Tetragonal Mg3Na2P2S from first principles

Mg3Na2P2S was modelled from Mg3Ag2P2S (P4/mmm; itself a randomly generated crystal) by replacing Ag by Na.

Structure relaxed by r2SCAN in the program VASP. Relaxed separately: PBEsol (GPAW) and the machine-learned potential PET-OMAD-S.

Computing times, on virtual CPUs of a shared AMD EPYC server
Method | k-points | One run
r2SCAN (VASP) | 11×11×4 | not given
r2SCAN (GPAW) | 11×11×4 | 3.8 min on 8 CPUs
PBEsol (GPAW) | 11×11×4 | 4.2 min on 2 CPUs
r2SCAN+D4 (VASP) | 11×11×4 | not given
PET-OMAD-S | n/a | under 1 s on 1 CPU
One run is the wall time to compute the 8-atom cell from scratch, at fixed geometry with those k-points, plus any analysis of its bands, orbitals and charges, which differs between methods.

The formation energy's elemental references include orthorhombic P and the S8 molecule. The density of states is a broadened average over interpolated bands, and can be 20% or more from the value at the Fermi level itself.

Property | r2SCAN | PBEsol | PET-OMAD-S
Formation energy (eV/atom) | −0.699 | −0.581 | −0.581
Volume per atom (Å³) | 18.88 | 18.78 | 18.82
Bulk modulus (GPa) | n/a | n/a | 52
Density of states at E_F (states/eV per atom) | 0.17 | 0.19 | n/a

It has no band gap in r2SCAN, and the states at the Fermi level are mainly P p.

At 0 K, PET-OMAD-S finds no imaginary vibration in a supercell of 32 atoms.

The crystal is tetragonal, P4/mmm (No. 123), with a = 3.858 Å, c = 10.150 Å. Its sites are Mg 2h (1/2, 1/2, 0.2632), 1b (0, 0, 1/2); P 2g (0, 0, 0.2148); S 1d (1/2, 1/2, 1/2); Na 2f (0, 1/2, 0).